Relaxed surfaces of VNNb (P4/nmm)

Miller indices refer to the conventional cell with roughly a = 3.0 Å, c = 7.4 Å. A slab's termination, or an adsorbate's site, needn't be the most stable one. Unless it was free, the lattice is the bulk crystal's, which may come from another functional.

A (001) slab (4 N, 4 Nb and 4 V atoms), relaxed in PBEsol:
12
Lattice="3.0555 0 0 0 3.0555 0 0 0 27.4009" pbc="T T F"
N 0.764 0.764 7.376
Nb 2.292 2.292 7.66
V 0.764 0.764 9.43
V 2.292 2.292 10.647
Nb 0.764 0.764 12.462
N 2.292 2.292 12.672
N 0.764 0.764 14.728
Nb 2.292 2.292 14.939
V 0.764 0.764 16.754
V 2.292 2.292 17.971
Nb 0.764 0.764 19.741
N 2.292 2.292 20.025
